Relaxed structures from a DFT study of CH3CH2CH2CH2 adsorbed on Si-terminated CoSi2(111)

They can include metastable forms and reference structures, such as a clean host or a free molecule. Learned potentials proposed many of the starting structures, and made any amorphous part.

A slab (C4Co36H9Si72), relaxed in rev-vdW-DF2 with the first 54 atoms held:
121
Lattice="11.3475 0 0 -5.6737 9.8272 0 0 0 30" pbc="T T F"
Si 0 2.184 6
Si 3.783 2.184 6
Si 7.565 2.184 6
Si -1.891 5.46 6
Si 1.891 5.46 6
Si 5.674 5.46 6
Si -3.782 8.735 6
Si 0 8.735 6
Si 3.783 8.735 6
Co 1.891 1.092 6.772
Co 5.674 1.092 6.772
Co 9.456 1.092 6.772
Co 0 4.368 6.772
Co 3.783 4.368 6.772
Co 7.565 4.368 6.772
Co -1.891 7.643 6.772
Co 1.891 7.643 6.772
Co 5.674 7.643 6.772
Si 0 0 7.544
Si 3.783 0 7.544
Si 7.565 0 7.544
Si -1.891 3.276 7.544
Si 1.891 3.276 7.544
Si 5.674 3.276 7.544
Si -3.783 6.552 7.544
Si 0 6.552 7.544
Si 3.783 6.552 7.544
Si 1.891 1.092 9.088
Si 5.674 1.092 9.088
Si 9.456 1.092 9.088
Si 0 4.368 9.088
Si 3.783 4.368 9.088
Si 7.565 4.368 9.088
Si -1.891 7.643 9.088
Si 1.891 7.643 9.088
Si 5.674 7.643 9.088
Co 0 0 9.861
Co 3.783 0 9.861
Co 7.565 0 9.861
Co -1.891 3.276 9.861
Co 1.891 3.276 9.861
Co 5.674 3.276 9.861
Co -3.783 6.552 9.861
Co 0 6.552 9.861
Co 3.783 6.552 9.861
Si 0 2.184 10.633
Si 3.783 2.184 10.633
Si 7.565 2.184 10.633
Si -1.891 5.46 10.633
Si 1.891 5.46 10.633
Si 5.674 5.46 10.633
Si -3.782 8.735 10.633
Si 0 8.735 10.633
Si 3.783 8.735 10.633
Si -1.859 3.255 12.192
Si 1.921 3.258 12.177
Si 5.705 3.257 12.193
Si -3.749 6.533 12.186
Si 0.035 6.534 12.192
Si 3.815 6.533 12.192
Si -5.642 9.807 12.193
Si -1.858 9.809 12.194
Si 1.923 9.809 12.193
Co 7.592 2.166 12.945
Co -1.866 5.446 12.927
Co 5.71 5.447 12.929
Co -3.753 8.712 12.929
Co 0.031 8.72 12.947
Co 3.809 8.718 12.945
Co 0.027 2.164 12.95
Co 3.812 2.167 12.95
Co 1.922 5.445 12.95
Si 1.915 1.075 13.684
Si 5.696 1.079 13.714
Si 9.479 1.078 13.71
Si 0.022 4.355 13.682
Si 3.81 4.356 13.681
Si 7.591 4.354 13.706
Si -1.867 7.629 13.707
Si 1.914 7.629 13.715
Si 5.698 7.63 13.708
Si -1.878 5.454 15.239
Si 5.715 5.455 15.238
Si -3.757 8.707 15.238
Si 0.033 2.175 15.286
Si 3.793 2.178 15.286
Si 7.586 2.172 15.262
Si 1.916 5.43 15.285
Si 0.022 8.72 15.265
Si 3.807 8.717 15.262
Co 1.911 1.059 15.961
Co 5.693 1.079 16.019
Co 9.474 1.076 16.014
Co 0.005 4.363 15.957
Co 3.828 4.369 15.955
Co 7.59 4.361 16.012
Co -1.873 7.628 16.014
Co 1.912 7.628 16.022
Co 5.702 7.629 16.014
Si -1.875 3.273 16.663
Si 5.695 3.277 16.665
Si -3.764 6.542 16.701
Si 0.008 6.534 16.67
Si 3.81 6.539 16.666
Si -5.651 9.813 16.662
Si -1.885 9.812 16.67
Si 1.906 9.817 16.685
Si 1.911 3.268 16.762
C 2.001 3.318 18.677
H 2.972 2.866 18.947
H 2.056 4.389 18.946
H 0.813 1.563 19.122
H -0.109 3.07 19.105
C 0.856 2.628 19.415
C 0.982 2.723 20.937
H 1.947 2.287 21.249
H 1.014 3.787 21.233
H -0.196 0.948 21.393
H -1.136 2.454 21.377
C -0.165 2.016 21.656
H -0.065 2.091 22.748

A slab (C4Co36H9Si72), relaxed in rev-vdW-DF2 with the first 54 atoms held:
121
Lattice="11.3475 0 0 -5.6737 9.8272 0 0 0 30" pbc="T T F"
Si 0 2.184 6
Si 3.783 2.184 6
Si 7.565 2.184 6
Si -1.891 5.46 6
Si 1.891 5.46 6
Si 5.674 5.46 6
Si -3.782 8.735 6
Si 0 8.735 6
Si 3.783 8.735 6
Co 1.891 1.092 6.772
Co 5.674 1.092 6.772
Co 9.456 1.092 6.772
Co 0 4.368 6.772
Co 3.783 4.368 6.772
Co 7.565 4.368 6.772
Co -1.891 7.643 6.772
Co 1.891 7.643 6.772
Co 5.674 7.643 6.772
Si 0 0 7.544
Si 3.783 0 7.544
Si 7.565 0 7.544
Si -1.891 3.276 7.544
Si 1.891 3.276 7.544
Si 5.674 3.276 7.544
Si -3.783 6.552 7.544
Si 0 6.552 7.544
Si 3.783 6.552 7.544
Si 1.891 1.092 9.088
Si 5.674 1.092 9.088
Si 9.456 1.092 9.088
Si 0 4.368 9.088
Si 3.783 4.368 9.088
Si 7.565 4.368 9.088
Si -1.891 7.643 9.088
Si 1.891 7.643 9.088
Si 5.674 7.643 9.088
Co 0 0 9.861
Co 3.783 0 9.861
Co 7.565 0 9.861
Co -1.891 3.276 9.861
Co 1.891 3.276 9.861
Co 5.674 3.276 9.861
Co -3.783 6.552 9.861
Co 0 6.552 9.861
Co 3.783 6.552 9.861
Si 0 2.184 10.633
Si 3.783 2.184 10.633
Si 7.565 2.184 10.633
Si -1.891 5.46 10.633
Si 1.891 5.46 10.633
Si 5.674 5.46 10.633
Si -3.782 8.735 10.633
Si 0 8.735 10.633
Si 3.783 8.735 10.633
Si -1.858 3.257 12.193
Si 1.925 3.255 12.186
Si 5.708 3.258 12.193
Si -3.75 6.533 12.193
Si 0.032 6.534 12.192
Si 3.814 6.534 12.193
Si -5.642 9.807 12.193
Si -1.859 9.805 12.192
Si 1.922 9.81 12.177
Co 0.036 2.17 12.929
Co 3.808 2.168 12.928
Co -1.862 5.444 12.945
Co 1.92 5.435 12.928
Co 5.703 5.445 12.944
Co -3.754 8.716 12.946
Co 7.596 2.17 12.952
Co 0.028 8.717 12.951
Co 3.812 8.718 12.95
Si 1.916 1.077 13.706
Si 5.696 1.079 13.684
Si 9.483 1.079 13.686
Si 0.024 4.353 13.708
Si 3.807 4.352 13.704
Si 7.589 4.356 13.709
Si -1.867 7.63 13.714
Si 1.915 7.625 13.683
Si 5.696 7.631 13.714
Si 0.037 2.176 15.238
Si 3.795 2.175 15.239
Si 1.915 5.427 15.237
Si 7.593 2.159 15.286
Si -1.862 5.446 15.261
Si 5.695 5.45 15.26
Si -3.76 8.723 15.262
Si 0.039 8.727 15.286
Si 3.792 8.73 15.286
Co 1.914 1.085 16.012
Co 5.685 1.089 15.961
Co 9.494 1.091 15.963
Co 0.028 4.35 16.015
Co 3.799 4.351 16.009
Co 7.59 4.362 16.012
Co -1.868 7.631 16.02
Co 1.914 7.604 15.958
Co 5.694 7.633 16.021
Si 5.686 3.271 16.646
Si 0.019 0.003 16.669
Si -1.865 3.262 16.667
Si 1.91 3.265 16.701
Si -3.767 6.545 16.686
Si 0.025 6.533 16.666
Si 3.792 6.533 16.669
Si -1.878 9.823 16.659
Si 1.904 9.811 16.77
C 1.978 9.709 18.69
H 7.814 2.059 18.829
H 2.963 9.255 18.893
H 5.356 1.335 19.003
H 1.218 8.969 18.996
C 7.465 1.208 19.444
H 6.065 3.634 19.752
C 6.021 1.459 19.878
H 8.114 1.209 20.338
C 5.817 2.845 20.482
H 5.72 0.68 20.601
H 4.775 2.999 20.798
H 6.463 2.997 21.361

A slab (C4Co36H9Si72), relaxed in rev-vdW-DF2 with the first 54 atoms held:
121
Lattice="11.3475 0 0 -5.6737 9.8272 0 0 0 30" pbc="T T F"
Si 0 2.184 6
Si 3.783 2.184 6
Si 7.565 2.184 6
Si -1.891 5.46 6
Si 1.891 5.46 6
Si 5.674 5.46 6
Si -3.782 8.735 6
Si 0 8.735 6
Si 3.783 8.735 6
Co 1.891 1.092 6.772
Co 5.674 1.092 6.772
Co 9.456 1.092 6.772
Co 0 4.368 6.772
Co 3.783 4.368 6.772
Co 7.565 4.368 6.772
Co -1.891 7.643 6.772
Co 1.891 7.643 6.772
Co 5.674 7.643 6.772
Si 0 0 7.544
Si 3.783 0 7.544
Si 7.565 0 7.544
Si -1.891 3.276 7.544
Si 1.891 3.276 7.544
Si 5.674 3.276 7.544
Si -3.783 6.552 7.544
Si 0 6.552 7.544
Si 3.783 6.552 7.544
Si 1.891 1.092 9.088
Si 5.674 1.092 9.088
Si 9.456 1.092 9.088
Si 0 4.368 9.088
Si 3.783 4.368 9.088
Si 7.565 4.368 9.088
Si -1.891 7.643 9.088
Si 1.891 7.643 9.088
Si 5.674 7.643 9.088
Co 0 0 9.861
Co 3.783 0 9.861
Co 7.565 0 9.861
Co -1.891 3.276 9.861
Co 1.891 3.276 9.861
Co 5.674 3.276 9.861
Co -3.783 6.552 9.861
Co 0 6.552 9.861
Co 3.783 6.552 9.861
Si 0 2.184 10.633
Si 3.783 2.184 10.633
Si 7.565 2.184 10.633
Si -1.891 5.46 10.633
Si 1.891 5.46 10.633
Si 5.674 5.46 10.633
Si -3.782 8.735 10.633
Si 0 8.735 10.633
Si 3.783 8.735 10.633
Si -1.86 3.257 12.193
Si 1.924 3.254 12.193
Si 5.704 3.257 12.178
Si -3.751 6.532 12.192
Si 0.034 6.532 12.186
Si 3.818 6.534 12.192
Si -5.641 9.808 12.193
Si -1.859 9.808 12.193
Si 1.924 9.81 12.193
Co 0.027 2.165 12.944
Co -1.855 5.447 12.928
Co 1.918 5.445 12.928
Co -3.754 8.718 12.945
Co 0.03 8.711 12.929
Co 3.814 8.72 12.946
Co 3.81 2.164 12.952
Co 7.595 2.167 12.95
Co 5.704 5.444 12.951
Si 1.913 1.077 13.709
Si 5.699 1.075 13.686
Si 9.478 1.079 13.714
Si 0.026 4.354 13.704
Si 3.805 4.355 13.684
Si 7.593 4.356 13.683
Si -1.866 7.63 13.708
Si 1.916 7.629 13.706
Si 5.697 7.629 13.714
Si -1.851 5.455 15.237
Si 1.906 5.452 15.239
Si 0.026 8.707 15.238
Si 0.019 2.17 15.26
Si 3.818 2.172 15.287
Si 7.575 2.178 15.286
Si 5.701 5.43 15.286
Si -3.755 8.716 15.262
Si 3.805 8.722 15.262
Co 1.909 1.073 16.012
Co 5.694 1.059 15.963
Co 9.475 1.079 16.021
Co 0.023 4.361 16.009
Co 3.791 4.359 15.962
Co 7.611 4.368 15.958
Co -1.862 7.628 16.015
Co 1.909 7.626 16.012
Co 5.697 7.629 16.02
Si 1.902 3.268 16.647
Si -1.87 3.276 16.669
Si -3.754 6.539 16.666
Si 0.019 6.54 16.701
Si 3.793 6.542 16.659
Si -5.66 9.816 16.686
Si -1.866 9.811 16.667
Si 1.898 9.809 16.669
Si 5.695 3.272 16.771
C 5.823 3.255 18.69
H 4.011 2.036 18.831
H 6.706 2.624 18.891
H 6.089 4.281 18.998
H 3.422 4.527 19.011
C 4.58 2.759 19.446
H 1.78 2.773 19.765
C 3.648 3.888 19.884
H 4.903 2.192 20.337
C 2.346 3.378 20.494
H 4.179 4.535 20.605
H 1.697 4.207 20.813
H 2.538 2.741 21.371

A slab (C4Co36H9Si72), relaxed in rev-vdW-DF2 with the first 54 atoms held:
121
Lattice="11.3475 0 0 -5.6737 9.8272 0 0 0 30" pbc="T T F"
Si 0 2.184 6
Si 3.783 2.184 6
Si 7.565 2.184 6
Si -1.891 5.46 6
Si 1.891 5.46 6
Si 5.674 5.46 6
Si -3.782 8.735 6
Si 0 8.735 6
Si 3.783 8.735 6
Co 1.891 1.092 6.772
Co 5.674 1.092 6.772
Co 9.456 1.092 6.772
Co 0 4.368 6.772
Co 3.783 4.368 6.772
Co 7.565 4.368 6.772
Co -1.891 7.643 6.772
Co 1.891 7.643 6.772
Co 5.674 7.643 6.772
Si 0 0 7.544
Si 3.783 0 7.544
Si 7.565 0 7.544
Si -1.891 3.276 7.544
Si 1.891 3.276 7.544
Si 5.674 3.276 7.544
Si -3.783 6.552 7.544
Si 0 6.552 7.544
Si 3.783 6.552 7.544
Si 1.891 1.092 9.088
Si 5.674 1.092 9.088
Si 9.456 1.092 9.088
Si 0 4.368 9.088
Si 3.783 4.368 9.088
Si 7.565 4.368 9.088
Si -1.891 7.643 9.088
Si 1.891 7.643 9.088
Si 5.674 7.643 9.088
Co 0 0 9.861
Co 3.783 0 9.861
Co 7.565 0 9.861
Co -1.891 3.276 9.861
Co 1.891 3.276 9.861
Co 5.674 3.276 9.861
Co -3.783 6.552 9.861
Co 0 6.552 9.861
Co 3.783 6.552 9.861
Si 0 2.184 10.633
Si 3.783 2.184 10.633
Si 7.565 2.184 10.633
Si -1.891 5.46 10.633
Si 1.891 5.46 10.633
Si 5.674 5.46 10.633
Si -3.782 8.735 10.633
Si 0 8.735 10.633
Si 3.783 8.735 10.633
Si -1.857 3.258 12.193
Si 1.924 3.257 12.193
Si 5.707 3.255 12.186
Si -3.751 6.534 12.193
Si 0.032 6.532 12.193
Si 3.815 6.533 12.192
Si -5.643 9.81 12.177
Si -1.86 9.807 12.193
Si 1.923 9.805 12.192
Co 3.818 2.169 12.929
Co 7.59 2.168 12.928
Co -1.862 5.445 12.944
Co 1.92 5.444 12.945
Co 5.702 5.434 12.928
Co 0.028 8.715 12.946
Co 0.031 2.169 12.952
Co -3.753 8.718 12.95
Co 3.81 8.717 12.951
Si 1.918 1.079 13.686
Si 5.699 1.077 13.706
Si 9.478 1.079 13.683
Si 0.023 4.355 13.709
Si 3.806 4.353 13.708
Si 7.589 4.352 13.704
Si -1.869 7.631 13.714
Si 1.915 7.63 13.714
Si 5.698 7.625 13.683
Si 3.819 2.175 15.238
Si 7.577 2.175 15.239
Si 5.697 5.427 15.237
Si 0.027 2.159 15.287
Si 1.92 5.445 15.262
Si -1.87 5.45 15.26
Si -3.773 8.729 15.286
Si 0.022 8.722 15.262
Si 3.821 8.726 15.285
Co 1.929 1.09 15.964
Co 5.696 1.085 16.012
Co 9.467 1.089 15.961
Co 3.81 4.349 16.015
Co 0.024 4.361 16.012
Co 7.582 4.351 16.009
Co -1.872 7.633 16.021
Co 1.914 7.63 16.019
Co 5.696 7.604 15.958
Si -1.88 3.27 16.646
Si 3.801 0.002 16.669
Si 1.917 3.261 16.667
Si 5.692 3.265 16.701
Si 0.015 6.545 16.686
Si 3.807 6.533 16.666
Si 7.574 6.533 16.669
Si 1.904 9.822 16.658
Si -5.662 9.811 16.771
C -5.59 9.707 18.69
H 0.218 2.06 18.833
H -4.6 9.265 18.895
H 9.118 1.305 18.999
H 5.005 8.958 18.994
C -0.121 1.203 19.446
H -1.555 3.61 19.757
C 9.778 1.435 19.877
H 0.526 1.211 20.341
C 9.554 2.816 20.484
H 9.485 0.649 20.596
H 8.509 2.954 20.797
H -1.153 2.973 21.366
